Relaxed structures from a DFT study of one impact of a neutral 25 eV Ar atom on Si(100)-(2×1), with one Br on each dimer atom; incident along the normal, on a line that passes 0.93 Å from Br 2.1 Å above the top and 0.70 Å from Si at the top

They can include metastable forms, forms that only their symmetry keeps from distorting, and reference structures, such as a clean host or a free molecule. Many lattices were held, and may come from another functional. Learned potentials proposed many of the starting structures, and made any amorphous part.

A slab after an impact (16 Br, 32 H and 144 Si atoms, net moment 2 μB), relaxed in r2SCAN with the first 64 atoms held:
192
Lattice="10.8715 10.8715 0 -10.8715 10.8715 0 0 0 27.7" pbc="T T F"
H 0.806 0.806 2.004
H 1.912 1.912 2.004
H -1.914 3.522 2
H 3.524 3.524 2.004
H -0.804 4.632 2
H 4.63 4.63 2.004
H -4.63 6.241 2.004
H 0.804 6.24 2
H 6.242 6.242 2.004
H -3.524 7.348 2.004
H 1.914 7.349 2
H 7.348 7.348 2.004
H -7.35 8.958 2
H -1.912 8.959 2.004
H 3.522 8.958 2
H 8.959 8.959 2.004
H -6.24 10.067 2
H -0.806 10.066 2.004
H 4.632 10.067 2
H 10.066 10.066 2.004
H -4.632 11.676 2
H 0.806 11.677 2.004
H 6.24 11.676 2
H -3.522 12.785 2
H 1.912 12.784 2.004
H 7.349 12.785 2
H -1.914 14.394 2
H 3.524 14.395 2.004
H -0.804 15.503 2
H 4.63 15.502 2.004
H 0.804 17.111 2
H 1.914 18.221 2
Si 0 0 2.927
Si -2.718 2.718 2.927
Si 2.718 2.718 2.927
Si -5.436 5.436 2.927
Si 0 5.436 2.927
Si 5.436 5.436 2.927
Si -8.154 8.154 2.927
Si -2.718 8.154 2.927
Si 2.718 8.154 2.927
Si 8.154 8.154 2.927
Si -5.436 10.872 2.927
Si 0 10.872 2.927
Si 5.436 10.872 2.927
Si -2.718 13.589 2.927
Si 2.718 13.589 2.927
Si 0 16.307 2.927
Si -1.359 1.359 4.286
Si -4.077 4.077 4.286
Si 1.359 4.077 4.286
Si -6.795 6.795 4.286
Si -1.359 6.795 4.286
Si 4.077 6.795 4.286
Si -9.513 9.513 4.286
Si -4.077 9.513 4.286
Si 1.359 9.513 4.286
Si 6.795 9.513 4.286
Si -6.795 12.231 4.286
Si -1.359 12.231 4.286
Si 4.077 12.231 4.286
Si -4.077 14.948 4.286
Si 1.359 14.948 4.286
Si -1.359 17.666 4.286
Si -2.709 5.422 5.632
Si 2.716 5.438 5.647
Si -0.007 8.164 5.62
Si -8.15 10.865 5.624
Si -2.727 10.877 5.638
Si 2.717 10.873 5.625
Si -5.446 13.594 5.61
Si -0.001 13.592 5.648
Si 5.434 13.588 5.629
Si -2.722 16.312 5.62
Si 2.716 16.312 5.646
Si -0.008 19.039 5.614
Si 0.004 2.712 5.653
Si -5.42 8.134 5.656
Si 5.44 8.15 5.651
Si 8.153 10.872 5.653
Si -1.367 4.079 7.006
Si -4.044 6.756 7.018
Si 1.337 6.814 6.976
Si -6.801 9.507 6.974
Si -1.366 9.503 6.98
Si 4.063 9.526 6.984
Si -9.496 12.206 6.995
Si -4.119 12.237 6.961
Si 1.38 12.225 6.995
Si 6.781 12.246 6.996
Si -6.781 14.933 6.984
Si -1.376 14.971 6.98
Si 4.097 14.95 6.99
Si -4.053 17.657 7.001
Si 1.349 17.707 6.965
Si -1.342 20.374 6.998
Si -0.007 5.461 8.343
Si -8.156 8.163 8.34
Si 2.693 8.177 8.329
Si -5.458 10.868 8.326
Si -0.009 10.872 8.325
Si 5.413 10.882 8.342
Si -8.112 13.551 8.337
Si -2.783 13.617 8.291
Si 2.728 13.605 8.347
Si -5.41 16.282 8.34
Si -0.033 16.379 8.303
Si -2.67 8.119 8.365
Si 8.137 13.591 8.365
Si 5.479 16.247 8.384
Si -2.684 19.005 8.363
Si 0.036 21.703 8.36
Si 1.378 4.07 9.597
Si -6.78 6.779 9.633
Si 4.058 6.781 9.61
Si -4.08 9.492 9.618
Si 6.811 9.528 9.64
Si 9.52 12.207 9.64
Si -1.415 12.266 9.581
Si 1.338 15.034 9.595
Si 1.303 9.478 9.732
Si -1.323 6.785 9.805
Si -9.476 9.497 9.777
Si -6.799 12.177 9.756
Si 4.124 12.28 9.754
Si -4.079 14.937 9.765
Si 6.817 14.903 9.834
Si -1.334 17.68 9.799
Si -0.243 13.848 10.823
Si 0.029 2.716 10.905
Si 2.75 5.401 10.943
Si 5.436 8.131 10.903
Si -2.715 10.865 10.923
Si 2.384 11.199 10.881
Si -5.424 8.14 10.967
Si 8.184 10.829 10.995
Si 2.721 16.319 10.971
Si -5.424 13.524 11.111
Si -2.686 5.429 11.189
Si 0.052 8.131 11.23
Si -8.164 10.871 11.19
Si -2.743 16.329 11.156
Si 0.064 19.02 11.19
Si 5.482 13.509 11.266
Si 1.031 12.56 12.178
Si 1.202 1.363 12.406
Si -1.249 4.003 12.381
Si -4.11 6.839 12.442
Si 6.709 6.825 12.421
Si -6.737 9.436 12.436
Si -1.415 9.572 12.402
Si 9.526 9.551 12.437
Si -4.022 12.144 12.401
Si -6.854 14.886 12.36
Si 4.028 14.979 12.406
Si 1.527 6.702 12.472
Si -1.381 14.989 12.527
Si 1.464 17.622 12.506
Si 6.94 12.073 12.55
Si 4.667 8.964 12.896
Br 2.961 10.539 13.069
Si -0.532 11.442 13.473
Si 2.176 14.088 13.527
Si -2.107 2.229 13.641
Si 2.21 3.131 13.566
Si 0.554 4.89 13.6
Si -3.216 8.668 13.629
Si -4.919 10.342 13.57
Si -2.241 13.07 13.621
Si 4.969 16.747 13.614
Si 5.054 5.637 13.654
Si -7.553 7.619 13.691
Si 7.884 8.451 13.685
Si 0.527 15.82 13.678
Si 3.383 7.281 13.848
Si 10.376 11.254 13.821
Si 6.334 10.209 13.947
Br -9.604 10.284 14.944
Br -2.787 3.182 15.533
Br 2.572 13.232 15.548
Br -2.356 18.192 15.48
Br 0.076 5.414 15.709
Br -2.633 8.234 15.736
Br -8.079 13.542 15.666
Br -5.167 15.866 15.67
Br 5.356 16.11 15.708
Br 9.021 10.751 15.834
Br -2.653 13.271 15.808
Br 2.861 7.85 15.932
Br -7.618 7.994 15.892
Br 5.456 10.679 15.928
Br 0.323 16.122 15.875
